Relaxed structures: Fm-3m Al(111) on F-43m NiMnSb(111)

9 cells of Al(111) on 4 of NiMnSb(111), with [01-1] along [01-1]; the film is strained by −1.7% and −1.7% in the plane and +1.5% along its normal. The learned potential PET-MAD placed the film on the substrate, for up to three pairs of terminations. DFT then relaxed up to 6 Å on each side of the interface, with the rest of the substrate held and the rest of the film rigid, and the same atoms of each slab alone.

The interface (Al54Mn16Ni16Sb16), relaxed in r2SCAN+rVV10:
102
Lattice="8.2965 0 0 -4.1483 7.185 0 0 0 40.32" pbc="T T F"
Sb 0 2.395 7.291
Sb 4.148 2.395 7.291
Sb -2.074 5.988 7.291
Sb 2.074 5.988 7.291
Ni 2.074 1.198 8.137
Ni 6.222 1.198 8.137
Ni 0 4.79 8.137
Ni 4.148 4.79 8.137
Mn 0 0 8.984
Mn 4.148 0 8.984
Mn -2.074 3.592 8.984
Mn 2.074 3.592 8.984
Sb 2.074 1.198 10.678
Sb 6.222 1.198 10.678
Sb 0 4.79 10.678
Sb 4.148 4.79 10.678
Ni 0 0 11.524
Ni 4.148 0 11.524
Ni -2.074 3.592 11.524
Ni 2.074 3.592 11.524
Mn 0 2.395 12.371
Mn 4.148 2.395 12.371
Mn -2.074 5.988 12.371
Mn 2.074 5.988 12.371
Sb 0 0 14.065
Sb 4.148 0 14.065
Sb -2.074 3.592 14.065
Sb 2.074 3.592 14.065
Ni 0 2.411 14.938
Ni 4.149 2.394 14.921
Ni -2.059 5.979 14.937
Ni 2.06 5.979 14.938
Mn 2.073 1.197 15.756
Mn 6.224 1.197 15.754
Mn -0.002 4.791 15.804
Mn 4.148 4.792 15.756
Sb 4.138 2.402 17.477
Sb -0.007 2.473 17.502
Sb -2.024 5.96 17.502
Sb 2.004 5.956 17.503
Ni 2.065 1.206 18.297
Ni 6.214 1.203 18.286
Ni 4.137 4.796 18.298
Mn 8.285 0.008 18.795
Ni -0.009 4.797 18.88
Mn 4.136 0.083 19.159
Mn 2.131 3.561 19.176
Mn 6.146 3.564 19.158
Al 1.52 0.896 20.718
Al 6.726 0.91 20.707
Al 4.134 5.424 20.719
Al -0.017 3.22 21.032
Al -1.383 5.592 21.017
Al 1.353 5.594 21.035
Al 4.127 0.827 21.586
Al 2.763 3.198 21.603
Al 5.499 3.203 21.586
Al -2.76 6.392 23.382
Al 0.031 1.586 23.454
Al 2.797 6.378 23.454
Al -1.324 4.005 23.636
Al 0.025 6.34 23.638
Al 5.598 1.565 23.733
Al 1.379 4.002 23.681
Al 2.749 1.572 23.757
Al 4.168 4.031 23.755
Al -1.296 2.353 25.968
Al 1.469 2.353 25.968
Al 4.235 2.353 25.968
Al -2.679 4.748 25.968
Al 0.087 4.748 25.968
Al 2.852 4.748 25.968
Al -4.062 7.143 25.968
Al -1.296 7.143 25.968
Al 1.469 7.143 25.968
Al 1.469 0.756 28.3
Al 4.235 0.756 28.3
Al 7 0.756 28.3
Al 0.087 3.151 28.3
Al 2.852 3.151 28.3
Al 5.618 3.151 28.3
Al -1.296 5.547 28.3
Al 1.469 5.547 28.3
Al 4.235 5.547 28.3
Al 0.092 1.554 30.625
Al 2.857 1.554 30.625
Al 5.623 1.554 30.625
Al -1.291 3.949 30.625
Al 1.474 3.949 30.625
Al 4.24 3.949 30.625
Al -2.674 6.344 30.625
Al 0.092 6.344 30.625
Al 2.857 6.344 30.625
Al -1.288 2.346 32.968
Al 1.478 2.346 32.968
Al 4.243 2.346 32.968
Al -2.671 4.741 32.968
Al 0.095 4.741 32.968
Al 2.86 4.741 32.968
Al -4.053 7.136 32.968
Al -1.288 7.136 32.968
Al 1.478 7.136 32.968

The strained slab of Fm-3m Al(111) alone (Al54), relaxed in r2SCAN+rVV10:
54
Lattice="8.2965 0 0 -4.1483 7.185 0 0 0 25.6" pbc="T T F"
Al 1.327 0.839 6.941
Al 4.093 0.839 6.941
Al 6.859 0.839 6.941
Al -0.055 3.234 6.941
Al 2.71 3.234 6.941
Al 5.476 3.234 6.941
Al -1.438 5.629 6.941
Al 1.327 5.629 6.941
Al 4.093 5.629 6.941
Al -0.025 1.622 9.311
Al 2.741 1.622 9.311
Al 5.506 1.622 9.311
Al -1.408 4.017 9.311
Al 1.358 4.017 9.311
Al 4.123 4.017 9.311
Al -2.79 6.412 9.311
Al -0.025 6.412 9.311
Al 2.741 6.412 9.311
Al 0.002 0.013 11.634
Al 2.768 0.013 11.634
Al 5.533 0.013 11.634
Al -1.381 2.408 11.634
Al 1.385 2.408 11.634
Al 4.15 2.408 11.634
Al -2.763 4.803 11.634
Al 0.002 4.803 11.634
Al 2.768 4.803 11.634
Al 1.385 0.811 13.965
Al 4.15 0.811 13.965
Al 6.916 0.811 13.965
Al 0.002 3.206 13.965
Al 2.768 3.206 13.965
Al 5.533 3.206 13.965
Al -1.381 5.601 13.965
Al 1.385 5.601 13.965
Al 4.15 5.601 13.965
Al 0.007 1.609 16.291
Al 2.772 1.609 16.291
Al 5.538 1.609 16.291
Al -1.376 4.004 16.291
Al 1.39 4.004 16.291
Al 4.155 4.004 16.291
Al -2.759 6.399 16.291
Al 0.007 6.399 16.291
Al 2.772 6.399 16.291
Al 0.01 0.006 18.633
Al 2.776 0.006 18.633
Al 5.541 0.006 18.633
Al -1.372 2.401 18.633
Al 1.393 2.401 18.633
Al 4.159 2.401 18.633
Al -2.755 4.796 18.633
Al 0.01 4.796 18.633
Al 2.776 4.796 18.633
